Relaxed structures from a DFT study of a neutral O atom on N's site in H-covered GaN(0001)

They can include metastable forms and reference structures, such as a clean host or a free molecule. Learned potentials proposed many of the starting structures, and made any amorphous part.

A slab (B3F9Ga60H18N59O), relaxed in r2SCAN+rVV10 with the first 45 atoms held:
150
Lattice="11.0051 0 0 -5.5026 9.5307 0 0 0 27.5" pbc="T T F"
F 0.544 0.077 6
F 2.546 1.078 6
F 7.915 2.021 6
F 6.047 3.254 6
F 8.049 4.255 6
F 2.412 5.198 6
F 0.545 6.431 6
F 2.546 7.432 6
F -3.091 8.375 6
B 1.834 0 6.457
B 7.337 3.177 6.457
B 1.834 6.354 6.457
H 7.337 0 6.987
H -0.917 1.588 6.987
H 4.586 1.588 6.987
H 1.834 3.177 6.987
H -0.917 4.765 6.987
H 4.585 4.765 6.987
H -3.668 6.354 6.987
H -0.917 7.942 6.987
H 4.585 7.942 6.987
N 1.834 0 7.997
N 7.337 0 7.997
N -0.917 1.588 7.997
N 4.586 1.588 7.997
N 1.834 3.177 7.997
N 7.337 3.177 7.997
N -0.917 4.765 7.997
N 4.585 4.765 7.997
N -3.668 6.354 7.997
N 1.834 6.354 7.997
N -0.917 7.942 7.997
N 4.585 7.942 7.997
Ga 3.668 0 8.635
Ga 9.171 0 8.635
Ga 0.917 1.588 8.635
Ga 6.42 1.588 8.635
Ga -1.834 3.177 8.635
Ga 3.668 3.177 8.635
Ga 0.917 4.765 8.635
Ga 6.42 4.765 8.635
Ga -1.834 6.354 8.635
Ga 3.668 6.354 8.635
Ga -4.585 7.942 8.635
Ga 0.917 7.942 8.635
N 9.173 0.001 10.571
N 0.913 1.593 10.592
N 6.415 1.584 10.58
N -1.829 3.177 10.579
N 3.669 3.177 10.583
N 0.914 4.76 10.592
N 6.414 4.769 10.58
N -1.832 6.353 10.571
N 3.675 6.355 10.579
N 0.913 7.945 10.58
N 6.416 7.938 10.579
N -1.827 9.53 10.579
Ga 7.336 0 11.229
Ga 4.59 1.578 11.234
Ga 10.078 1.591 11.234
Ga 1.833 3.176 11.163
Ga 7.336 3.177 11.221
Ga -0.926 4.763 11.235
Ga 4.589 4.776 11.235
Ga 1.84 6.361 11.219
Ga 7.335 6.353 11.229
Ga -0.916 7.942 11.237
Ga 4.587 7.942 11.237
Ga -3.662 9.523 11.219
N 1.842 0.008 13.17
N 7.339 0.001 13.168
N -0.914 1.599 13.178
N 4.576 1.588 13.178
O 1.836 3.178 13.164
N 7.339 3.178 13.172
N -0.915 4.758 13.178
N 4.575 4.768 13.178
N 1.842 6.348 13.17
N -3.667 6.355 13.168
N -0.918 7.943 13.18
N 4.585 7.943 13.18
Ga 0.885 1.53 13.847
Ga 6.43 1.585 13.828
Ga 0.884 4.828 13.85
Ga 6.429 4.77 13.828
Ga -1.843 6.359 13.831
Ga 6.422 7.936 13.827
Ga 0.919 7.952 13.828
Ga 3.661 9.527 13.831
Ga 3.738 3.177 13.854
Ga 9.163 3.178 13.851
Ga 3.671 6.361 13.851
Ga -1.832 9.526 13.851
N 9.167 0.002 15.765
N 0.922 1.597 15.761
N 6.42 1.585 15.763
N 3.658 3.177 15.763
N 9.169 3.177 15.8
N 0.922 4.757 15.761
N 6.42 4.77 15.763
N -1.838 6.352 15.766
N 3.669 6.355 15.801
N -4.582 7.94 15.763
N 0.921 7.945 15.763
N -1.834 9.53 15.8
Ga 4.602 1.606 16.428
Ga 10.097 1.566 16.427
Ga 7.306 3.177 16.424
Ga 4.602 4.748 16.428
Ga -0.909 4.789 16.428
Ga 1.811 6.359 16.428
Ga -0.901 7.916 16.424
Ga 4.601 7.969 16.425
Ga -3.692 9.527 16.427
Ga 7.337 0.001 16.461
Ga 1.834 3.177 16.465
Ga -3.669 6.355 16.461
N 1.812 0.002 18.378
N 7.337 0.001 18.369
N -0.904 1.57 18.377
N 4.597 1.61 18.377
N 1.834 3.178 18.368
N 7.314 3.178 18.377
N 4.596 4.746 18.377
N -0.904 4.786 18.377
N -3.668 6.355 18.369
N 1.812 6.354 18.378
N -0.905 7.923 18.377
N 4.598 7.964 18.378
Ga 3.669 0 18.694
Ga -1.835 3.178 18.693
Ga 3.669 6.356 18.697
Ga 9.147 0.001 19.132
Ga 0.93 1.611 19.134
Ga 6.433 1.568 19.133
Ga 3.645 3.178 19.132
Ga 0.93 4.745 19.133
Ga 6.433 4.788 19.133
Ga -1.859 6.355 19.132
Ga -4.573 7.922 19.133
Ga 0.93 7.965 19.133
H 9.174 0.005 20.679
H 0.918 1.591 20.68
H 6.417 1.591 20.679
H 3.667 3.177 20.679
H 0.918 4.763 20.68
H 6.418 4.764 20.68
H -1.831 6.352 20.679
H -4.584 7.947 20.68
H 0.918 7.94 20.68

A slab (B3F9Ga60H18N59O, net moment 1 μB), relaxed in r2SCAN+rVV10 with the first 45 atoms held:
150
Lattice="11.0051 0 0 -5.5026 9.5307 0 0 0 27.5" pbc="T T F"
F 0.544 0.077 6
F 2.546 1.078 6
F 7.915 2.021 6
F 6.047 3.254 6
F 8.049 4.255 6
F 2.412 5.198 6
F 0.545 6.431 6
F 2.546 7.432 6
F -3.091 8.375 6
B 1.834 0 6.457
B 7.337 3.177 6.457
B 1.834 6.354 6.457
H 7.337 0 6.987
H -0.917 1.588 6.987
H 4.586 1.588 6.987
H 1.834 3.177 6.987
H -0.917 4.765 6.987
H 4.585 4.765 6.987
H -3.668 6.354 6.987
H -0.917 7.942 6.987
H 4.585 7.942 6.987
N 1.834 0 7.997
N 7.337 0 7.997
N -0.917 1.588 7.997
N 4.586 1.588 7.997
N 1.834 3.177 7.997
N 7.337 3.177 7.997
N -0.917 4.765 7.997
N 4.585 4.765 7.997
N -3.668 6.354 7.997
N 1.834 6.354 7.997
N -0.917 7.942 7.997
N 4.585 7.942 7.997
Ga 3.668 0 8.635
Ga 9.171 0 8.635
Ga 0.917 1.588 8.635
Ga 6.42 1.588 8.635
Ga -1.834 3.177 8.635
Ga 3.668 3.177 8.635
Ga 0.917 4.765 8.635
Ga 6.42 4.765 8.635
Ga -1.834 6.354 8.635
Ga 3.668 6.354 8.635
Ga -4.585 7.942 8.635
Ga 0.917 7.942 8.635
N 9.173 0.001 10.568
N 0.915 1.596 10.589
N 6.415 1.584 10.574
N -1.829 3.177 10.575
N 3.666 3.177 10.581
N 0.915 4.759 10.591
N 6.414 4.77 10.576
N -1.832 6.352 10.566
N 3.676 6.355 10.575
N 0.914 7.946 10.574
N 6.417 7.938 10.575
N -1.827 9.53 10.573
Ga 7.335 0 11.23
Ga 4.59 1.577 11.232
Ga 10.079 1.591 11.235
Ga 1.833 3.177 11.166
Ga 7.335 3.176 11.222
Ga -0.927 4.763 11.235
Ga 4.59 4.776 11.235
Ga 1.841 6.363 11.219
Ga 7.336 6.354 11.23
Ga -0.915 7.942 11.235
Ga 4.588 7.942 11.238
Ga -3.662 9.522 11.216
N 1.842 0.01 13.153
N 7.337 0 13.16
N -0.912 1.598 13.169
N 4.572 1.588 13.162
O 1.836 3.177 13.152
N 7.337 3.176 13.162
N -0.914 4.756 13.168
N 4.572 4.765 13.168
N 1.842 6.345 13.16
N -3.666 6.355 13.16
N -0.918 7.942 13.164
N 4.586 7.943 13.171
Ga 6.424 1.584 13.835
Ga 6.429 4.77 13.829
Ga -1.841 6.363 13.84
Ga -4.581 7.938 13.835
Ga 0.913 7.951 13.835
Ga 3.659 9.526 13.834
Ga 0.882 1.515 13.859
Ga 3.748 3.172 13.863
Ga 9.161 3.177 13.852
Ga 0.88 4.833 13.852
Ga 3.671 6.361 13.852
Ga -1.832 9.523 13.851
N 0.93 1.595 15.75
N 0.923 4.755 15.746
N 9.168 0.003 15.753
N 6.411 1.582 15.753
N 3.657 3.169 15.753
N 9.169 3.177 15.785
N 6.419 4.769 15.75
N -1.836 6.36 15.756
N 3.669 6.356 15.785
N -4.575 7.947 15.753
N 0.913 7.947 15.753
N -1.834 9.53 15.766
Ga -0.902 1.565 16.424
Ga 7.299 3.172 16.422
Ga 4.599 4.741 16.425
Ga -0.912 4.795 16.424
Ga 1.805 6.364 16.424
Ga 4.609 7.972 16.422
Ga 7.331 0 16.463
Ga 4.584 1.575 16.47
Ga 1.836 3.173 16.47
Ga -3.666 6.358 16.463
Ga -0.918 7.945 16.466
Ga -3.656 9.525 16.47
N 1.815 0.003 18.369
N 7.333 0.001 18.36
N 4.593 1.607 18.369
N 10.095 1.57 18.36
N 1.835 3.175 18.36
N 7.315 3.183 18.361
N -0.9 4.781 18.359
N 4.599 4.75 18.36
N 1.813 6.347 18.36
N -3.668 6.357 18.36
N -0.908 7.928 18.369
N 4.591 7.964 18.361
Ga -1.835 3.178 18.659
Ga 3.668 6.355 18.659
Ga 3.668 0.001 19.104
Ga 9.137 0.001 19.123
Ga 0.94 1.589 19.126
Ga 6.407 1.569 19.125
Ga 3.656 3.157 19.126
Ga 0.933 4.738 19.125
Ga 6.436 4.796 19.123
Ga -1.847 6.376 19.123
Ga -4.562 7.943 19.125
Ga 0.904 7.964 19.124
H 9.18 0.005 20.666
H 0.867 1.626 20.669
H 6.47 1.616 20.668
H 3.661 3.239 20.668
H 0.914 4.771 20.668
H 6.411 4.76 20.667
H -1.836 6.29 20.666
H 0.973 7.912 20.667
H 6.371 7.913 20.668
